Relaxed structures from a DFT study of S on W's site at the 1/2⟨111⟩ screw dislocation in W (Im-3m)

They can include metastable forms and reference structures, such as a clean host or a free molecule. Learned potentials proposed many of the starting structures, and made any amorphous part.

The defect in the dipole's cell (SW692), relaxed in PBEsol with the first 504 atoms held:
693
Lattice="27.0911 -24.573 1.3645 27.0911 24.573 -1.3645 0 0 8.1959" pbc="T T T"
W 27.739 21.22 -1.048
W 14.846 12.286 -0.56
W 18.725 10.058 -0.394
W 18.725 14.513 -0.394
W 34.188 14.516 -0.444
W 18.73 5.598 -0.292
W 22.596 7.825 -0.271
W 30.321 7.82 -0.297
W 26.46 10.053 -0.285
W 22.595 12.285 -0.315
W 30.324 12.285 -0.341
W 26.46 14.517 -0.285
W 22.596 16.746 -0.27
W 30.321 16.75 -0.297
W 26.457 5.587 -0.202
W 26.457 18.983 -0.201
W 30.312 21.222 -0.164
W 18.73 1.13 -0.056
W 9.648 3.382 -0.082
W 22.593 3.359 -0.137
W 26.447 1.117 -0.048
W 26.448 23.455 -0.047
W 9.663 7.834 0.073
W 18.719 -3.354 0.215
W 14.889 -1.138 0.218
W 13.558 5.616 0.33
W 13.552 10.061 0.293
W 4.501 -1.111 0.377
W 50.966 -1.122 0.412
W 36.767 14.515 0.355
W 14.84 -5.6 0.491
W 8.349 1.134 0.536
W 17.436 7.83 0.506
W 17.432 12.285 0.46
W 32.9 12.285 0.502
W 32.897 16.749 0.546
W 38.052 -10.062 0.614
W 4.494 3.365 0.618
W 21.306 10.056 0.584
W 29.036 10.053 0.603
W 25.172 12.285 0.616
W 21.306 14.514 0.584
W 29.035 14.518 0.603
W 13.577 1.143 0.677
W 17.444 3.369 0.681
W 21.307 5.595 0.679
W 29.031 5.586 0.688
W 25.172 7.822 0.658
W 25.172 16.748 0.659
W 21.307 18.976 0.68
W 29.031 18.985 0.689
W 10.966 -7.831 0.756
W 10.956 -3.378 0.835
W 25.167 3.355 0.781
W 25.166 21.217 0.783
W 21.302 1.125 0.865
W 8.365 5.604 0.854
W 7.092 -5.594 1.009
W 29.011 -3.359 1.044
W 17.446 -1.116 1.026
W 25.157 -1.118 0.955
W 25.147 -18.984 1.107
W 25.147 -5.588 1.108
W 21.292 -3.351 1.072
W 12.257 3.415 1.137
W 12.257 7.837 1.137
W 32.874 -18.973 1.198
W 21.283 -16.751 1.203
W 29.008 -16.746 1.177
W 25.144 -14.517 1.191
W 21.28 -12.286 1.248
W 29.009 -12.286 1.222
W 25.144 -10.054 1.192
W 21.283 -7.821 1.204
W 29.009 -7.825 1.177
W 49.684 -3.36 1.23
W 7.067 -1.116 1.246
W 32.879 -14.514 1.3
W 32.879 -10.059 1.301
W 17.422 -5.593 1.263
W 16.141 10.059 1.327
W 35.477 12.286 1.317
W 16.141 14.512 1.328
W 17.416 -10.056 1.35
W 13.556 -3.378 1.437
W 3.211 1.126 1.408
W 16.149 5.603 1.419
W 35.476 16.746 1.351
W 36.758 -12.287 1.467
W 13.547 -7.831 1.515
W 20.017 7.828 1.501
W 23.884 10.054 1.53
W 31.611 10.053 1.461
W 20.015 12.285 1.454
W 27.748 12.285 1.518
W 23.884 14.516 1.531
W 31.611 14.518 1.461
W 20.017 16.743 1.502
W 10.935 1.141 1.594
W 7.069 3.37 1.591
W 23.882 5.591 1.617
W 27.747 7.82 1.56
W 27.747 16.75 1.561
W 23.882 18.98 1.618
W 31.605 18.983 1.552
W 40.643 -10.062 1.658
W 16.163 1.133 1.737
W 20.019 3.365 1.655
W 27.739 3.351 1.683
W 27.739 21.22 1.684
W 9.673 -5.6 1.781
W 23.876 1.121 1.778
W 27.728 -23.452 1.859
W 20.012 -1.111 1.896
W 27.729 -1.121 1.861
W 10.956 5.617 1.943
W 23.865 -21.221 1.955
W 27.721 -18.98 2.021
W 27.722 -5.591 2.021
W 23.865 -3.352 1.955
W 23.857 -16.751 2.078
W 31.587 -16.744 2.137
W 27.72 -14.516 2.108
W 23.856 -12.286 2.12
W 27.72 -10.055 2.108
W 23.857 -7.821 2.079
W 31.587 -7.828 2.138
W 19.999 -5.588 2.088
W 5.793 -3.355 2.058
W 16.145 -3.365 2.138
W 9.624 -1.138 2.056
W 19.993 -14.518 2.177
W 31.589 -12.286 2.185
W 19.993 -10.054 2.177
W 1.929 -1.114 2.218
W 14.85 7.834 2.201
W 14.846 12.286 2.172
W 35.463 -14.513 2.311
W 16.127 -12.286 2.321
W 35.463 -10.06 2.311
W 16.128 -7.826 2.288
W 5.783 1.13 2.329
W 52.247 1.117 2.321
W 18.725 10.058 2.338
W 18.725 14.513 2.338
W 34.188 14.516 2.288
W 14.865 3.382 2.354
W 18.73 5.598 2.44
W 30.321 7.82 2.435
W 26.46 10.053 2.447
W 22.595 12.285 2.417
W 30.324 12.285 2.391
W 26.46 14.517 2.447
W 30.321 16.75 2.435
W 39.348 -12.287 2.501
W 12.256 -10.059 2.502
W 12.257 -5.603 2.502
W 12.258 -1.144 2.499
W 26.457 5.587 2.53
W 22.596 7.825 2.461
W 22.596 16.746 2.462
W 26.457 18.983 2.531
W 9.648 3.382 2.65
W 22.593 3.359 2.595
W 30.312 21.222 2.568
W 18.73 1.13 2.676
W 26.447 1.117 2.684
W 26.448 23.455 2.685
W 22.584 -1.114 2.787
W 9.663 7.834 2.805
W 26.437 -21.217 2.856
W 8.368 -3.366 2.867
W 18.719 -3.354 2.947
W 26.438 -3.355 2.857
W 22.573 -18.986 2.95
W 30.297 -18.976 2.959
W 26.432 -16.749 2.979
W 22.568 -14.518 3.035
W 26.432 -12.285 3.023
W 22.568 -10.053 3.035
W 26.432 -7.823 2.98
W 22.573 -5.587 2.95
W 30.297 -5.596 2.959
W 14.889 -1.138 2.95
W 13.552 10.061 3.025
W 34.168 -16.743 3.132
W 30.298 -14.515 3.054
W 18.704 -12.286 3.137
W 30.298 -10.057 3.055
W 18.707 -7.823 3.093
W 4.501 -1.111 3.109
W 50.966 -1.122 3.144
W 13.558 5.616 3.062
W 36.767 14.515 3.087
W 34.172 -12.286 3.178
W 14.84 -5.6 3.223
W 17.436 7.83 3.238
W 17.432 12.285 3.192
W 32.9 12.285 3.234
W 38.052 -14.512 3.345
W 14.837 -10.058 3.283
W 38.052 -10.062 3.346
W 8.349 1.134 3.268
W 21.306 10.056 3.316
W 29.036 10.053 3.335
W 25.172 12.285 3.348
W 21.306 14.514 3.316
W 29.035 14.518 3.335
W 32.897 16.749 3.278
W 13.577 1.143 3.409
W 4.494 3.365 3.35
W 17.444 3.369 3.413
W 21.307 5.595 3.411
W 29.031 5.586 3.42
W 25.172 7.822 3.39
W 25.172 16.748 3.391
W 21.307 18.976 3.412
W 29.031 18.985 3.421
W 10.966 -7.831 3.488
W 25.167 3.355 3.513
W 25.166 21.217 3.515
W 10.956 -3.378 3.567
W 21.302 1.125 3.597
W 8.365 5.604 3.586
W 7.092 -5.594 3.741
W 25.157 -1.118 3.687
W 29.011 -21.213 3.774
W 25.147 -18.984 3.839
W 25.147 -5.588 3.84
W 21.292 -3.351 3.804
W 29.011 -3.359 3.776
W 17.446 -1.116 3.758
W 32.874 -18.973 3.93
W 21.283 -16.751 3.935
W 29.008 -16.746 3.909
W 25.144 -14.517 3.923
W 25.144 -10.054 3.924
W 21.283 -7.821 3.936
W 29.009 -7.825 3.909
W 12.257 3.415 3.869
W 12.257 7.837 3.869
W 32.879 -14.514 4.032
W 21.28 -12.286 3.98
W 29.009 -12.286 3.954
W 32.879 -10.059 4.033
W 17.422 -5.593 3.995
W 49.684 -3.36 3.962
W 7.067 -1.116 3.978
W 35.477 12.286 4.049
W 17.416 -10.056 4.082
W 3.211 1.126 4.14
W 16.141 10.059 4.059
W 16.141 14.512 4.06
W 35.476 16.746 4.083
W 36.758 -12.287 4.199
W 13.547 -7.831 4.247
W 13.556 -3.378 4.169
W 16.149 5.603 4.151
W 20.017 7.828 4.233
W 31.611 10.053 4.193
W 20.015 12.285 4.186
W 31.611 14.518 4.193
W 20.017 16.743 4.234
W 10.935 1.141 4.326
W 7.069 3.37 4.323
W 23.882 5.591 4.349
W 27.747 7.82 4.292
W 23.884 10.054 4.262
W 27.748 12.285 4.25
W 23.884 14.516 4.263
W 27.747 16.75 4.293
W 31.605 18.983 4.283
W 40.643 -10.062 4.39
W 20.019 3.365 4.387
W 27.739 3.351 4.415
W 23.882 18.98 4.35
W 27.739 21.22 4.416
W 9.673 -5.6 4.513
W 16.163 1.133 4.469
W 23.876 1.121 4.51
W 27.728 -23.452 4.591
W 20.012 -1.111 4.628
W 27.729 -1.121 4.593
W 23.865 -21.221 4.687
W 23.865 -3.352 4.687
W 10.956 5.617 4.675
W 27.721 -18.98 4.753
W 23.857 -16.751 4.81
W 27.72 -14.516 4.84
W 27.72 -10.055 4.84
W 23.857 -7.821 4.811
W 19.999 -5.588 4.82
W 27.722 -5.591 4.753
W 5.793 -3.355 4.79
W 9.624 -1.138 4.788
W 31.587 -16.744 4.869
W 19.993 -14.518 4.909
W 23.856 -12.286 4.852
W 31.589 -12.286 4.917
W 19.993 -10.054 4.909
W 31.587 -7.828 4.87
W 16.145 -3.365 4.87
W 14.85 7.834 4.933
W 14.846 12.286 4.904
W 35.463 -14.513 5.043
W 35.463 -10.06 5.043
W 16.128 -7.827 5.02
W 1.929 -1.114 4.95
W 34.188 14.516 5.02
W 16.127 -12.286 5.053
W 5.783 1.13 5.061
W 52.247 1.117 5.053
W 14.865 3.382 5.086
W 18.725 10.058 5.07
W 22.595 12.285 5.149
W 30.324 12.285 5.123
W 18.725 14.513 5.07
W 39.348 -12.287 5.233
W 12.256 -10.059 5.234
W 12.257 -5.603 5.234
W 12.258 -1.144 5.231
W 18.73 5.598 5.172
W 22.596 7.825 5.193
W 30.321 7.82 5.167
W 26.46 10.053 5.179
W 26.46 14.517 5.179
W 22.596 16.746 5.194
W 30.321 16.75 5.167
W 22.593 3.359 5.327
W 26.457 5.587 5.262
W 26.457 18.983 5.263
W 30.312 21.222 5.3
W 18.73 1.13 5.408
W 26.447 1.117 5.416
W 9.648 3.382 5.382
W 26.448 23.455 5.417
W 22.584 -1.114 5.519
W 9.663 7.834 5.537
W 26.437 -21.217 5.588
W 8.368 -3.366 5.599
W 26.438 -3.355 5.589
W 22.573 -18.986 5.682
W 30.297 -18.976 5.691
W 26.432 -16.749 5.711
W 26.432 -7.823 5.712
W 22.573 -5.587 5.682
W 30.297 -5.596 5.691
W 18.719 -3.354 5.679
W 14.889 -1.138 5.682
W 22.568 -14.518 5.767
W 30.298 -14.515 5.786
W 26.432 -12.285 5.755
W 22.568 -10.053 5.767
W 30.298 -10.057 5.786
W 18.707 -7.823 5.825
W 4.501 -1.111 5.841
W 13.558 5.616 5.794
W 13.552 10.061 5.757
W 36.767 14.515 5.819
W 34.168 -16.743 5.864
W 18.704 -12.286 5.869
W 34.172 -12.286 5.91
W 50.966 -1.122 5.876
W 17.432 12.285 5.924
W 14.837 -10.058 6.015
W 14.84 -5.6 5.955
W 8.349 1.134 6
W 17.436 7.83 5.97
W 21.306 10.056 6.048
W 32.9 12.285 5.966
W 21.306 14.514 6.048
W 32.897 16.749 6.01
W 38.052 -14.512 6.077
W 38.052 -10.062 6.078
W 13.577 1.143 6.141
W 4.494 3.365 6.082
W 17.444 3.369 6.145
W 21.307 5.595 6.143
W 25.172 7.822 6.122
W 29.036 10.053 6.067
W 25.172 12.285 6.08
W 29.035 14.518 6.067
W 25.172 16.748 6.123
W 21.307 18.976 6.144
W 10.966 -7.831 6.22
W 25.167 3.355 6.245
W 29.031 5.586 6.152
W 29.031 18.985 6.153
W 25.166 21.217 6.247
W 10.956 -3.378 6.299
W 21.302 1.125 6.329
W 8.365 5.604 6.318
W 25.157 -1.118 6.419
W 29.011 -21.213 6.506
W 7.092 -5.594 6.473
W 21.292 -3.351 6.536
W 29.011 -3.359 6.508
W 17.446 -1.116 6.49
W 25.147 -18.984 6.571
W 29.008 -16.746 6.641
W 29.009 -7.825 6.641
W 25.147 -5.588 6.572
W 12.257 3.415 6.601
W 12.257 7.837 6.601
W 32.874 -18.973 6.662
W 21.283 -16.751 6.667
W 25.144 -14.517 6.655
W 21.28 -12.286 6.712
W 29.009 -12.286 6.686
W 25.144 -10.054 6.655
W 21.283 -7.821 6.668
W 17.422 -5.593 6.727
W 49.684 -3.36 6.693
W 7.067 -1.116 6.71
W 32.879 -14.514 6.764
W 17.416 -10.056 6.814
W 32.879 -10.059 6.765
W 16.141 10.059 6.791
W 35.477 12.286 6.781
W 16.141 14.512 6.792
W 35.476 16.746 6.815
W 36.758 -12.287 6.931
W 13.556 -3.378 6.901
W 3.211 1.126 6.872
W 16.149 5.603 6.883
W 31.611 10.053 6.925
W 20.015 12.285 6.918
W 31.611 14.518 6.926
W 13.547 -7.831 6.979
W 20.017 7.828 6.965
W 27.747 7.82 7.024
W 23.884 10.054 6.994
W 27.748 12.285 6.982
W 23.884 14.516 6.995
W 20.017 16.743 6.966
W 27.747 16.75 7.025
W 31.605 18.983 7.016
W 40.643 -10.062 7.122
W 10.935 1.141 7.058
W 7.069 3.37 7.055
W 20.019 3.365 7.119
W 27.739 3.351 7.147
W 23.882 5.591 7.081
W 23.882 18.98 7.082
W 9.673 -5.6 7.245
W 16.163 1.133 7.201
W 23.876 1.121 7.242
W 27.728 -23.452 7.323
W 27.729 -1.121 7.325
W 23.865 -21.221 7.419
W 23.865 -3.352 7.419
W 20.012 -1.111 7.36
W 10.956 5.617 7.407
W 27.721 -18.98 7.485
W 23.857 -16.751 7.542
W 23.857 -7.821 7.543
W 27.722 -5.591 7.485
W 5.793 -3.355 7.522
W 9.624 -1.138 7.52
W 31.587 -16.744 7.601
W 19.993 -14.518 7.641
W 27.72 -14.516 7.572
W 23.856 -12.286 7.584
W 31.589 -12.286 7.649
W 19.993 -10.054 7.641
W 27.72 -10.055 7.572
W 31.587 -7.828 7.602
W 19.999 -5.588 7.552
W 16.145 -3.365 7.602
W 1.929 -1.114 7.682
W 14.85 7.834 7.665
W 35.463 -14.513 7.775
W 16.127 -12.286 7.785
W 35.463 -10.06 7.775
W 16.128 -7.827 7.752
W 5.783 1.13 7.793
W 52.247 1.117 7.785
W 14.865 3.382 7.819
W 39.348 -12.287 7.966
W 12.256 -10.059 7.966
W 12.257 -5.603 7.966
W 12.258 -1.144 7.963
W 26.437 -21.217 8.32
W 8.368 -3.366 8.331
W 26.438 -3.355 8.321
W 22.584 -1.114 8.251
W 22.573 -18.986 8.414
W 30.297 -18.976 8.423
W 26.432 -16.749 8.443
W 26.432 -7.823 8.444
W 22.573 -5.587 8.414
W 30.297 -5.596 8.423
W 22.568 -14.518 8.499
W 30.298 -14.515 8.518
W 26.432 -12.285 8.487
W 22.568 -10.053 8.499
W 30.298 -10.057 8.519
W 34.168 -16.743 8.596
W 18.704 -12.286 8.601
W 34.172 -12.286 8.642
W 18.707 -7.823 8.557
W 14.837 -10.058 8.748
W 38.052 -14.512 8.809
W 29.011 -21.213 9.238
W 38.057 12.284 -0.622
W 34.189 10.053 -0.442
W 30.314 3.349 -0.152
W 34.182 1.108 -0.052
W 44.513 5.586 -0.121
W 40.615 3.296 0.035
W 40.636 7.824 0.138
W 34.165 -3.368 0.255
W 47.109 -3.365 0.278
W 38.076 -1.099 0.312
W 43.248 -1.135 0.319
W 36.77 5.585 0.425
W 36.768 10.053 0.355
W 47.1 1.109 0.513
W 38.049 -5.606 0.585
W 32.899 7.82 0.552
W 32.887 3.346 0.721
W 43.222 3.348 0.731
W 47.089 5.586 0.713
W 41.939 -7.833 0.831
W 29.021 1.113 0.862
W 36.759 1.113 0.864
W 43.219 7.823 0.909
W 41.946 -3.365 0.967
W 32.88 -1.132 1.001
W 45.819 -5.599 1.065
S 39.33 1.391 1.063
W 39.35 5.597 1.118
W 39.348 10.054 1.133
W 32.876 -5.598 1.21
W 17.416 -14.518 1.346
W 36.751 -3.36 1.307
W 45.812 -1.132 1.282
W 36.757 -7.832 1.442
W 49.674 1.113 1.414
W 35.48 7.819 1.357
W 13.547 -12.288 1.527
W 41.898 1.126 1.475
W 35.464 3.354 1.549
W 45.806 3.348 1.557
W 31.607 5.585 1.561
W 40.649 -5.61 1.69
W 31.594 1.108 1.766
W 41.935 5.595 1.823
W 44.525 -7.829 1.867
W 40.616 -1.133 1.939
W 41.928 10.055 1.913
W 31.586 -3.365 1.999
W 44.532 -3.37 2.023
W 35.443 -1.136 1.968
W 38.059 7.825 2.118
W 38.057 12.284 2.109
W 35.46 -5.6 2.235
W 48.392 -1.128 2.219
W 38.081 3.34 2.173
W 44.51 1.112 2.342
W 34.189 10.054 2.29
W 48.381 3.349 2.428
W 34.183 5.585 2.392
W 39.348 -7.835 2.503
W 39.349 -3.405 2.509
W 30.314 3.349 2.579
W 44.516 5.591 2.608
W 34.157 1.108 2.676
W 43.235 -5.601 2.772
W 30.303 -1.127 2.789
W 40.686 3.424 2.793
W 40.638 7.826 2.871
W 34.163 -3.371 2.985
W 47.108 -3.365 3.009
W 43.23 -1.129 3.04
W 18.708 -16.751 3.084
W 34.17 -7.829 3.14
W 37.999 -1.178 3.068
W 36.768 10.053 3.087
W 47.1 1.108 3.241
W 36.764 5.588 3.154
W 38.047 -5.611 3.314
W 32.899 7.82 3.283
W 47.091 5.587 3.445
W 32.883 3.349 3.452
W 43.249 3.366 3.469
W 41.94 -7.833 3.563
W 29.02 1.113 3.593
W 36.684 1.096 3.594
W 43.218 7.822 3.641
W 41.947 -3.372 3.687
W 32.872 -1.134 3.732
W 39.388 1.139 3.664
W 45.819 -5.6 3.797
W 32.876 -5.598 3.942
W 39.34 5.603 3.853
W 39.348 10.055 3.865
W 36.741 -3.381 4.047
W 45.818 -1.13 4.008
W 17.416 -14.517 4.077
W 49.673 1.113 4.145
W 35.477 7.822 4.088
W 36.756 -7.833 4.175
W 41.98 1.129 4.221
W 13.547 -12.288 4.259
W 45.812 3.348 4.289
W 35.452 3.357 4.276
W 31.606 5.586 4.294
W 40.647 -5.61 4.424
W 31.594 1.107 4.502
W 44.525 -7.83 4.599
W 41.932 5.597 4.565
W 41.928 10.055 4.645
W 31.587 -3.365 4.732
W 40.659 -1.158 4.679
W 35.431 -1.147 4.713
W 44.529 -3.369 4.751
W 38.057 12.285 4.841
W 38.052 3.364 4.904
W 38.057 7.821 4.853
W 35.46 -5.6 4.97
W 48.392 -1.128 4.952
W 34.189 10.053 5.022
W 44.535 1.107 5.077
W 34.184 5.589 5.125
W 39.348 -7.835 5.235
W 39.346 -3.407 5.237
W 48.383 3.349 5.16
W 30.312 3.349 5.311
W 44.514 5.592 5.342
W 34.152 1.106 5.41
W 43.236 -5.602 5.503
W 30.302 -1.128 5.521
W 40.666 3.378 5.494
W 40.638 7.823 5.605
W 34.164 -3.369 5.722
W 47.108 -3.365 5.741
W 18.707 -16.75 5.817
W 38.038 -1.136 5.794
W 43.265 -1.149 5.77
W 36.768 10.054 5.82
W 34.17 -7.83 5.872
W 36.769 5.589 5.889
W 38.048 -5.61 6.049
W 47.102 1.108 5.974
W 32.899 7.82 6.016
W 32.884 3.347 6.186
W 43.244 3.362 6.199
W 47.091 5.588 6.177
W 41.939 -7.833 6.294
W 29.022 1.112 6.326
W 36.714 1.114 6.308
W 41.95 -3.375 6.427
W 39.44 1.151 6.353
W 43.219 7.824 6.375
W 45.819 -5.599 6.529
W 32.875 -1.132 6.47
W 39.356 5.587 6.588
W 39.347 10.055 6.597
W 32.876 -5.599 6.674
W 45.822 -1.133 6.746
W 17.415 -14.518 6.81
W 36.75 -3.366 6.78
W 35.48 7.818 6.82
W 36.756 -7.832 6.908
W 42.029 1.1 6.925
W 49.674 1.113 6.879
W 13.547 -12.288 6.991
W 35.446 3.364 7.004
W 45.814 3.351 7.022
W 31.606 5.586 7.026
W 40.647 -5.608 7.157
W 31.593 1.108 7.234
W 44.526 -7.83 7.331
W 41.935 5.59 7.299
W 40.687 -1.158 7.403
W 35.458 -1.135 7.445
W 41.928 10.055 7.377
W 31.587 -3.365 7.464
W 44.533 -3.37 7.49
W 38.033 3.375 7.623
W 38.057 7.824 7.583
W 35.461 -5.599 7.702
W 48.392 -1.127 7.684
W 44.542 1.11 7.816
W 48.383 3.35 7.893
W 34.183 5.59 7.859
W 39.348 -7.834 7.967
W 39.348 -3.394 7.965
W 43.236 -5.6 8.236
W 30.303 -1.128 8.253
W 18.706 -16.751 8.549
W 34.17 -7.829 8.603
